Relaxed structures from a DFT study of the C11b MoSi2(110) / 7.1 F atoms per nm² / C11b MoSi2(110) junction

They can include metastable forms and reference structures, such as a clean host or a free molecule. Learned potentials proposed many of the starting structures, and made any amorphous part.

One of the parted halves (F2Mo19Si39), relaxed in r2SCAN with the first 24 atoms held:
60
Lattice="9.0348 0 0 4.4962 7.8366 0 0 0 37" pbc="T T F"
Si 1.064 0.649 24.596
Si 5.582 0.649 24.596
Mo 3.333 1.963 24.596
Mo 7.85 1.963 24.596
Si 5.601 3.277 24.596
Si 10.118 3.277 24.596
Si 3.312 4.568 24.596
Si 7.83 4.568 24.596
Mo 5.581 5.882 24.596
Mo 10.098 5.882 24.596
Si 7.849 7.195 24.596
Si 12.367 7.195 24.596
Mo 4.467 0.004 26.86
Mo 8.985 0.004 26.86
Si 2.218 1.318 26.86
Si 6.736 1.318 26.86
Si 4.447 2.609 26.86
Si 8.964 2.609 26.86
Mo 6.715 3.922 26.86
Mo 11.233 3.922 26.86
Si 4.466 5.236 26.86
Si 8.984 5.236 26.86
Si 6.695 6.527 26.86
Si 11.212 6.527 26.86
F 3.863 2.708 16.348
F 9.646 5.785 16.589
Si 6.784 1.283 17.765
Si 4.563 2.545 17.827
Si 8.892 2.563 17.799
Si 4.537 5.315 17.827
Si 6.733 6.41 17.842
Mo 0.044 0.005 17.894
Mo 9.001 7.78 17.9
Si 2.25 1.027 18.014
Mo 6.72 3.912 17.965
Si 9.078 5.046 17.988
Si 3.28 4.581 19.898
Si 5.624 0.621 20.008
Si 10.145 3.289 19.993
Si 12.339 7.147 19.954
Si 1.036 0.643 20.115
Mo 3.338 1.976 20.075
Mo 7.866 1.97 20.09
Si 5.587 3.279 20.098
Si 7.814 4.56 20.138
Mo 5.592 5.871 20.128
Mo 10.052 5.871 20.143
Si 7.831 7.199 20.064
Mo 4.464 0.014 22.343
Mo 8.98 0.003 22.348
Si 2.213 1.326 22.331
Si 6.729 1.306 22.318
Si 4.447 2.613 22.335
Si 8.979 2.617 22.316
Si 4.441 5.224 22.299
Si 8.988 5.232 22.326
Si 6.701 6.529 22.348
Si 11.232 6.528 22.322
Mo 6.712 3.912 22.367
Mo 11.238 3.917 22.357

One of the parted halves (F2Mo19Si39), relaxed in r2SCAN with the first 24 atoms held:
60
Lattice="9.0348 0 0 4.4962 7.8366 0 0 0 37" pbc="T T F"
Si 1.114 0.645 6.5
Si 5.632 0.645 6.5
Mo 3.383 1.959 6.5
Mo 7.9 1.959 6.5
Si 5.651 3.273 6.5
Si 10.169 3.273 6.5
Si 3.362 4.564 6.5
Si 7.88 4.564 6.5
Mo 5.631 5.877 6.5
Mo 10.148 5.877 6.5
Si 7.899 7.191 6.5
Si 12.417 7.191 6.5
Mo 0 0 8.764
Mo 4.517 0 8.764
Si 2.268 1.314 8.764
Si 6.786 1.314 8.764
Si 4.497 2.604 8.764
Si 9.014 2.604 8.764
Mo 2.248 3.918 8.764
Mo 6.765 3.918 8.764
Si 4.517 5.232 8.764
Si 9.034 5.232 8.764
Si 6.745 6.523 8.764
Si 11.262 6.523 8.764
Si 5.642 0.642 11.028
Si 1.116 0.652 11.049
Mo 3.383 1.951 11.022
Mo 7.902 1.961 11.023
Si 5.652 3.268 11.033
Si 10.153 3.262 11.044
Si 3.359 4.568 11.042
Si 7.894 4.562 11.03
Mo 5.634 5.88 11.002
Mo 10.144 5.881 10.988
Si 7.891 7.19 11.016
Si 12.403 7.185 11.049
Mo 2.281 3.95 13.224
Si 9.067 5.222 13.224
Si 6.783 1.306 13.282
Si 2.221 1.351 13.342
Si 4.501 2.597 13.302
Mo 6.791 3.933 13.279
Si 4.547 5.236 13.25
Si 6.774 6.52 13.279
Mo 9.008 7.821 13.254
Mo 13.509 7.817 13.278
Si 11.232 6.5 13.382
Si 9.048 2.648 13.497
Si 5.496 0.771 15.45
Si 3.304 4.681 15.424
Mo 5.706 5.87 15.423
Mo 7.749 1.882 15.499
Mo 3.357 1.992 15.455
Si 5.584 3.292 15.511
Si 7.761 7.368 15.469
Si 1.018 0.666 15.594
Si 12.525 7.162 15.59
Si 7.754 4.356 15.709
F 9.11 4.945 16.396
F 2.795 4.072 16.887

One of the parted halves (F3Mo19Si37), relaxed in r2SCAN with the first 24 atoms held:
59
Lattice="9.0348 0 0 4.4962 7.8366 0 0 0 37" pbc="T T F"
Si 1.064 0.649 24.596
Si 5.582 0.649 24.596
Mo 3.333 1.963 24.596
Mo 7.85 1.963 24.596
Si 5.601 3.277 24.596
Si 10.118 3.277 24.596
Si 3.312 4.568 24.596
Si 7.83 4.568 24.596
Mo 5.581 5.882 24.596
Mo 10.098 5.882 24.596
Si 7.849 7.195 24.596
Si 12.367 7.195 24.596
Mo 4.467 0.004 26.86
Mo 8.985 0.004 26.86
Si 2.218 1.318 26.86
Si 6.736 1.318 26.86
Si 4.447 2.609 26.86
Si 8.964 2.609 26.86
Mo 6.715 3.922 26.86
Mo 11.233 3.922 26.86
Si 4.466 5.236 26.86
Si 8.984 5.236 26.86
Si 6.695 6.527 26.86
Si 11.212 6.527 26.86
F 4.39 7.136 16.065
F 9.464 7.065 16.131
F 3.901 3.381 16.737
Mo 9.043 0.03 17.799
Mo 8.952 7.824 17.762
Si 6.803 1.277 17.889
Si 4.559 2.469 17.909
Si 8.892 2.618 17.876
Mo 6.724 3.855 17.927
Si 6.785 6.376 17.972
Si 2.225 1.056 18.06
Si 10.155 3.34 19.913
Si 12.348 7.146 19.92
Si 5.616 0.637 20.031
Si 5.564 3.329 20.044
Si 7.889 4.555 19.997
Mo 3.335 1.965 20.114
Mo 7.86 1.961 20.12
Si 3.284 4.588 20.103
Mo 5.578 5.895 20.115
Si 7.853 7.177 20.061
Si 1.039 0.669 20.159
Mo 10.086 5.907 20.169
Mo 4.463 0.021 22.347
Si 6.734 1.312 22.322
Si 4.464 2.618 22.334
Si 8.983 2.626 22.302
Si 4.456 5.234 22.335
Si 8.986 5.236 22.311
Si 6.698 6.521 22.313
Si 11.219 6.533 22.299
Si 2.21 1.318 22.353
Mo 6.721 3.924 22.351
Mo 11.245 3.91 22.366
Mo 13.478 7.834 22.366

One of the parted halves (F3Mo19Si39), relaxed in r2SCAN with the first 24 atoms held:
61
Lattice="9.0348 0 0 4.4962 7.8366 0 0 0 37" pbc="T T F"
Si 1.114 0.645 6.5
Si 5.632 0.645 6.5
Mo 3.383 1.959 6.5
Mo 7.9 1.959 6.5
Si 5.651 3.273 6.5
Si 10.169 3.273 6.5
Si 3.362 4.564 6.5
Si 7.88 4.564 6.5
Mo 5.631 5.877 6.5
Mo 10.148 5.877 6.5
Si 7.899 7.191 6.5
Si 12.417 7.191 6.5
Mo 0 0 8.764
Mo 4.517 0 8.764
Si 2.268 1.314 8.764
Si 6.786 1.314 8.764
Si 4.497 2.604 8.764
Si 9.014 2.604 8.764
Mo 2.248 3.918 8.764
Mo 6.765 3.918 8.764
Si 4.517 5.232 8.764
Si 9.034 5.232 8.764
Si 6.745 6.523 8.764
Si 11.262 6.523 8.764
Si 5.644 0.641 11.026
Si 1.124 0.653 11.042
Mo 3.39 1.945 11.013
Mo 7.905 1.961 11.002
Si 5.638 3.27 11.038
Si 10.168 3.268 11.04
Si 3.365 4.563 11.041
Si 7.903 4.569 11.049
Mo 5.627 5.874 10.998
Mo 10.146 5.88 10.99
Si 7.898 7.181 11.025
Si 12.403 7.176 11.054
Mo 2.25 3.912 13.169
Si 6.726 6.511 13.222
Mo 9.015 7.826 13.241
Si 6.814 1.323 13.251
Si 9.07 2.641 13.333
Mo 6.773 3.925 13.254
Si 4.454 5.199 13.343
Mo 13.526 7.833 13.258
Si 2.272 1.314 13.394
Si 4.483 2.595 13.355
Si 9.069 5.22 13.401
Si 11.243 6.483 13.372
Si 5.807 0.655 15.412
Mo 7.969 2 15.418
Si 7.747 7.052 15.401
Si 5.739 3.242 15.471
Si 7.871 4.529 15.547
Mo 5.511 5.806 15.457
Si 12.456 7.204 15.5
Si 1.092 0.596 15.57
Mo 3.55 1.68 15.593
F 3.002 3.487 16.795
Si 4.075 4.727 17.272
F 12.041 5.574 18.11
F 4.838 3.94 18.439

One of the parted halves (F2Mo19Si37), relaxed in r2SCAN with the first 24 atoms held:
58
Lattice="9.0348 0 0 4.4962 7.8366 0 0 0 37" pbc="T T F"
Si 1.064 0.649 24.596
Si 5.582 0.649 24.596
Mo 3.333 1.963 24.596
Mo 7.85 1.963 24.596
Si 5.601 3.277 24.596
Si 10.118 3.277 24.596
Si 3.312 4.568 24.596
Si 7.83 4.568 24.596
Mo 5.581 5.882 24.596
Mo 10.098 5.882 24.596
Si 7.849 7.195 24.596
Si 12.367 7.195 24.596
Mo 4.467 0.004 26.86
Mo 8.985 0.004 26.86
Si 2.218 1.318 26.86
Si 6.736 1.318 26.86
Si 4.447 2.609 26.86
Si 8.964 2.609 26.86
Mo 6.715 3.922 26.86
Mo 11.233 3.922 26.86
Si 4.466 5.236 26.86
Si 8.984 5.236 26.86
Si 6.695 6.527 26.86
Si 11.212 6.527 26.86
F 4.35 7.134 16.057
F 9.398 7.178 16.062
Mo 4.41 0.042 17.732
Si 8.887 2.566 17.829
Mo 4.494 7.829 17.797
Si 6.806 1.233 17.916
Si 4.575 2.525 17.908
Mo 6.702 3.81 17.897
Si 2.194 1.12 18.037
Si 6.829 6.329 17.98
Si 10.137 3.347 19.927
Si 12.346 7.131 19.915
Si 5.607 0.631 20.03
Si 7.873 4.566 19.99
Mo 3.333 1.97 20.109
Mo 7.869 1.963 20.111
Si 5.573 3.322 20.057
Si 3.28 4.586 20.097
Mo 5.576 5.905 20.115
Si 7.86 7.187 20.053
Si 1.049 0.66 20.155
Mo 10.09 5.896 20.181
Mo 4.462 0.022 22.348
Si 6.736 1.31 22.319
Si 4.462 2.618 22.337
Si 8.983 2.626 22.305
Si 4.456 5.236 22.333
Si 8.984 5.235 22.312
Si 6.697 6.522 22.307
Si 11.218 6.534 22.303
Mo 8.981 0 22.366
Si 2.211 1.321 22.35
Mo 6.721 3.921 22.35
Mo 11.244 3.911 22.367

One of the parted halves (F2Mo19Si39), relaxed in r2SCAN with the first 24 atoms held:
60
Lattice="9.0348 0 0 4.4962 7.8366 0 0 0 37" pbc="T T F"
Si 1.114 0.645 6.5
Si 5.632 0.645 6.5
Mo 3.383 1.959 6.5
Mo 7.9 1.959 6.5
Si 5.651 3.273 6.5
Si 10.169 3.273 6.5
Si 3.362 4.564 6.5
Si 7.88 4.564 6.5
Mo 5.631 5.877 6.5
Mo 10.148 5.877 6.5
Si 7.899 7.191 6.5
Si 12.417 7.191 6.5
Mo 0 0 8.764
Mo 4.517 0 8.764
Si 2.268 1.314 8.764
Si 6.786 1.314 8.764
Si 4.497 2.604 8.764
Si 9.014 2.604 8.764
Mo 2.248 3.918 8.764
Mo 6.765 3.918 8.764
Si 4.517 5.232 8.764
Si 9.034 5.232 8.764
Si 6.745 6.523 8.764
Si 11.262 6.523 8.764
Si 1.119 0.649 11.013
Si 5.635 0.643 11.025
Mo 3.39 1.951 11.017
Mo 7.89 1.962 10.994
Si 5.638 3.273 11.043
Si 10.168 3.279 11.034
Si 3.373 4.58 11.039
Si 7.895 4.572 11.044
Mo 5.628 5.874 11.012
Mo 10.146 5.885 11.004
Si 7.904 7.183 11.029
Si 12.394 7.175 11.061
Mo 9.032 0.015 13.232
Si 9.001 2.595 13.222
Mo 11.251 3.883 13.217
Si 6.726 6.502 13.245
Si 2.263 1.296 13.296
Si 6.781 1.3 13.262
Mo 6.78 3.929 13.271
Mo 9.027 7.835 13.285
Si 4.494 2.656 13.353
Si 4.462 5.233 13.407
Si 9.058 5.249 13.369
Si 11.259 6.489 13.462
Si 7.663 7.364 15.346
Mo 7.893 1.968 15.395
Si 10.054 3.443 15.373
Si 1.032 0.736 15.519
Si 5.636 0.775 15.532
Mo 3.349 2.022 15.461
Mo 5.679 5.959 15.467
Si 12.519 7.212 15.532
Si 5.645 3.332 15.595
Si 7.805 4.523 15.561
F 10.979 3.573 16.77
F 5.425 0.09 17.012

One of the parted halves (F3Mo19Si37), relaxed in r2SCAN with the first 24 atoms held:
59
Lattice="9.0348 0 0 4.4962 7.8366 0 0 0 37" pbc="T T F"
Si 1.064 0.649 24.596
Si 5.582 0.649 24.596
Mo 3.333 1.963 24.596
Mo 7.85 1.963 24.596
Si 5.601 3.277 24.596
Si 10.118 3.277 24.596
Si 3.312 4.568 24.596
Si 7.83 4.568 24.596
Mo 5.581 5.882 24.596
Mo 10.098 5.882 24.596
Si 7.849 7.195 24.596
Si 12.367 7.195 24.596
Mo 4.467 0.004 26.86
Mo 8.985 0.004 26.86
Si 2.218 1.318 26.86
Si 6.736 1.318 26.86
Si 4.447 2.609 26.86
Si 8.964 2.609 26.86
Mo 6.715 3.922 26.86
Mo 11.233 3.922 26.86
Si 4.466 5.236 26.86
Si 8.984 5.236 26.86
Si 6.695 6.527 26.86
Si 11.212 6.527 26.86
F 7.423 3.629 16.051
F 3.317 4.738 16.998
Si 4.642 5.383 17.686
Si 2.318 1.131 17.84
Mo 6.672 3.899 17.759
Mo 0.115 0.022 17.878
F 10.004 5.985 17.926
Si 6.798 6.477 17.859
Si 6.889 1.07 17.961
Si 4.752 2.39 17.996
Mo 9.021 7.784 17.977
Si 7.854 4.546 19.926
Si 12.348 7.173 19.942
Si 1.055 0.706 20.037
Si 5.617 0.679 20.103
Mo 3.335 1.973 20.107
Mo 7.843 1.984 20.13
Si 5.594 3.313 20.107
Si 10.126 3.296 20.109
Si 3.263 4.561 20.117
Mo 5.531 5.858 20.076
Mo 10.081 5.892 20.111
Si 7.795 7.17 20.08
Mo 4.463 0.004 22.329
Si 2.206 1.311 22.333
Si 6.75 1.319 22.315
Si 8.969 2.616 22.335
Si 4.448 5.237 22.328
Si 8.968 5.23 22.299
Si 6.688 6.52 22.318
Si 11.219 6.535 22.3
Mo 13.481 7.833 22.344
Si 4.452 2.618 22.352
Mo 6.714 3.93 22.357
Mo 11.228 3.921 22.367

One of the parted halves (F3Mo19Si37), relaxed in r2SCAN with the first 24 atoms held:
59
Lattice="9.0348 0 0 4.4962 7.8366 0 0 0 37" pbc="T T F"
Si 1.114 0.645 6.5
Si 5.632 0.645 6.5
Mo 3.383 1.959 6.5
Mo 7.9 1.959 6.5
Si 5.651 3.273 6.5
Si 10.169 3.273 6.5
Si 3.362 4.564 6.5
Si 7.88 4.564 6.5
Mo 5.631 5.877 6.5
Mo 10.148 5.877 6.5
Si 7.899 7.191 6.5
Si 12.417 7.191 6.5
Mo 0 0 8.764
Mo 4.517 0 8.764
Si 2.268 1.314 8.764
Si 6.786 1.314 8.764
Si 4.497 2.604 8.764
Si 9.014 2.604 8.764
Mo 2.248 3.918 8.764
Mo 6.765 3.918 8.764
Si 4.517 5.232 8.764
Si 9.034 5.232 8.764
Si 6.745 6.523 8.764
Si 11.262 6.523 8.764
Si 1.099 0.644 11.045
Si 5.644 0.652 11.028
Mo 3.387 1.959 11.032
Mo 7.9 1.966 11.016
Si 5.657 3.279 11.042
Si 7.897 4.562 11.032
Mo 5.632 5.87 11.003
Mo 10.152 5.879 10.993
Si 7.893 7.182 11.008
Si 12.411 7.183 11.025
Si 10.162 3.265 11.06
Si 3.377 4.569 11.062
Mo 2.264 3.907 13.25
Si 9.082 5.239 13.244
Mo 4.501 7.816 13.23
Si 2.233 1.284 13.258
Si 6.795 1.257 13.323
Si 4.551 2.629 13.28
Mo 6.813 3.941 13.284
Si 6.75 6.487 13.253
Si 11.255 6.504 13.252
Mo 9.01 7.826 13.254
Si 9.032 2.625 13.415
Si 4.491 5.253 13.434
Si 0.961 0.887 15.402
Mo 3.324 2.014 15.384
F 2.342 3.811 15.439
Si 7.592 7.407 15.362
Si 5.532 0.833 15.519
Mo 7.735 1.939 15.481
Si 5.549 3.321 15.502
Mo 5.672 5.899 15.601
Si 7.704 4.417 15.671
F 9.032 5.055 16.356
F 4.911 6.168 17.306

One of the parted halves (F2Mo19Si39), relaxed in r2SCAN with the first 24 atoms held:
60
Lattice="9.0348 0 0 4.4962 7.8366 0 0 0 37" pbc="T T F"
Si 1.064 0.649 24.596
Si 5.582 0.649 24.596
Mo 3.333 1.963 24.596
Mo 7.85 1.963 24.596
Si 5.601 3.277 24.596
Si 10.118 3.277 24.596
Si 3.312 4.568 24.596
Si 7.83 4.568 24.596
Mo 5.581 5.882 24.596
Mo 10.098 5.882 24.596
Si 7.849 7.195 24.596
Si 12.367 7.195 24.596
Mo 4.467 0.004 26.86
Mo 8.985 0.004 26.86
Si 2.218 1.318 26.86
Si 6.736 1.318 26.86
Si 4.447 2.609 26.86
Si 8.964 2.609 26.86
Mo 6.715 3.922 26.86
Mo 11.233 3.922 26.86
Si 4.466 5.236 26.86
Si 8.984 5.236 26.86
Si 6.695 6.527 26.86
Si 11.212 6.527 26.86
F 2.427 1.872 16.349
F 10.403 6.224 16.589
Si 2.214 1.188 17.829
Si 6.818 1.226 17.841
Si 8.862 2.586 17.829
Si 4.541 5.275 17.799
Si 6.7 6.466 17.765
Mo 6.668 3.84 17.894
Mo 8.998 7.777 17.9
Si 4.683 2.435 18.014
Si 11.327 6.356 17.987
Mo 13.488 7.83 17.965
Si 10.122 3.31 19.899
Si 3.288 4.55 19.992
Si 7.884 4.567 19.954
Si 7.852 7.144 20.007
Si 1.069 0.662 20.099
Si 5.587 0.667 20.064
Mo 7.853 1.947 20.128
Mo 3.319 1.964 20.075
Si 5.62 3.297 20.115
Mo 5.567 5.87 20.09
Mo 10.13 5.916 20.143
Si 12.381 7.204 20.139
Mo 4.46 0.012 22.343
Si 2.215 1.32 22.335
Si 6.731 1.314 22.348
Si 4.442 2.617 22.331
Si 8.987 2.624 22.299
Mo 6.718 3.926 22.348
Si 4.451 5.228 22.316
Si 8.973 5.22 22.322
Si 6.708 6.527 22.318
Si 11.213 6.521 22.326
Mo 8.995 0.001 22.367
Mo 11.235 3.915 22.356

One of the parted halves (F2Mo19Si37), relaxed in r2SCAN with the first 24 atoms held:
58
Lattice="9.0348 0 0 4.4962 7.8366 0 0 0 37" pbc="T T F"
Si 1.114 0.645 6.5
Si 5.632 0.645 6.5
Mo 3.383 1.959 6.5
Mo 7.9 1.959 6.5
Si 5.651 3.273 6.5
Si 10.169 3.273 6.5
Si 3.362 4.564 6.5
Si 7.88 4.564 6.5
Mo 5.631 5.877 6.5
Mo 10.148 5.877 6.5
Si 7.899 7.191 6.5
Si 12.417 7.191 6.5
Mo 0 0 8.764
Mo 4.517 0 8.764
Si 2.268 1.314 8.764
Si 6.786 1.314 8.764
Si 4.497 2.604 8.764
Si 9.014 2.604 8.764
Mo 2.248 3.918 8.764
Mo 6.765 3.918 8.764
Si 4.517 5.232 8.764
Si 9.034 5.232 8.764
Si 6.745 6.523 8.764
Si 11.262 6.523 8.764
Si 1.103 0.647 11.043
Si 5.646 0.651 11.023
Mo 3.386 1.959 11.029
Mo 7.901 1.965 11.011
Si 5.65 3.282 11.031
Si 7.902 4.569 11.049
Mo 5.628 5.876 10.997
Mo 10.15 5.88 11.003
Si 7.9 7.182 11.009
Si 12.414 7.184 11.023
Si 10.161 3.274 11.06
Si 3.375 4.568 11.063
Mo 6.78 3.943 13.243
Si 6.751 6.501 13.226
Si 11.259 6.507 13.235
Mo 4.505 7.818 13.238
Si 2.238 1.288 13.264
Si 6.812 1.268 13.323
Si 4.559 2.631 13.278
Mo 2.262 3.903 13.252
Mo 9.017 7.836 13.255
Si 9.024 2.633 13.375
Si 9.077 5.228 13.389
Si 4.478 5.259 13.428
Si 7.654 7.353 15.347
Si 1.003 0.848 15.41
Mo 3.367 1.985 15.386
Si 5.608 0.863 15.503
Mo 7.798 2.012 15.47
Si 5.599 3.369 15.49
F 2.356 3.777 15.452
Si 7.771 4.501 15.547
Mo 5.653 5.949 15.572
F 4.987 6.18 17.324

One of the parted halves (F3Mo19Si39), relaxed in r2SCAN with the first 24 atoms held:
61
Lattice="9.0348 0 0 4.4962 7.8366 0 0 0 37" pbc="T T F"
Si 1.064 0.649 24.596
Si 5.582 0.649 24.596
Mo 3.333 1.963 24.596
Mo 7.85 1.963 24.596
Si 5.601 3.277 24.596
Si 10.118 3.277 24.596
Si 3.312 4.568 24.596
Si 7.83 4.568 24.596
Mo 5.581 5.882 24.596
Mo 10.098 5.882 24.596
Si 7.849 7.195 24.596
Si 12.367 7.195 24.596
Mo 4.467 0.004 26.86
Mo 8.985 0.004 26.86
Si 2.218 1.318 26.86
Si 6.736 1.318 26.86
Si 4.447 2.609 26.86
Si 8.964 2.609 26.86
Mo 6.715 3.922 26.86
Mo 11.233 3.922 26.86
Si 4.466 5.236 26.86
Si 8.984 5.236 26.86
Si 6.695 6.527 26.86
Si 11.212 6.527 26.86
F 3.853 2.66 16.306
F 10.394 6.248 16.59
F 9.946 3.41 16.956
Si 8.751 2.545 17.643
Si 6.711 1.228 17.84
Si 4.527 2.451 17.785
Si 4.515 5.291 17.783
Si 6.668 6.382 17.76
Mo 9.014 0.032 17.948
Mo 6.635 3.849 17.886
Mo 8.999 7.713 17.899
Si 2.26 0.964 18.013
Si 11.345 6.322 17.98
Si 3.28 4.54 19.939
Si 7.89 4.568 19.908
Si 5.585 0.655 20.049
Si 7.85 7.131 20.032
Si 1.048 0.67 20.119
Mo 3.325 1.97 20.069
Mo 7.877 1.972 20.076
Si 5.598 3.282 20.066
Si 10.13 3.316 20.118
Mo 5.56 5.871 20.097
Mo 10.132 5.907 20.15
Si 12.379 7.214 20.125
Mo 4.46 0.012 22.336
Si 2.221 1.316 22.34
Si 6.731 1.321 22.326
Si 4.447 2.618 22.328
Si 8.972 2.623 22.329
Mo 6.717 3.919 22.336
Si 4.452 5.223 22.306
Si 8.967 5.225 22.327
Si 6.702 6.522 22.32
Si 11.217 6.519 22.324
Mo 8.99 0.007 22.361
Mo 11.234 3.912 22.367
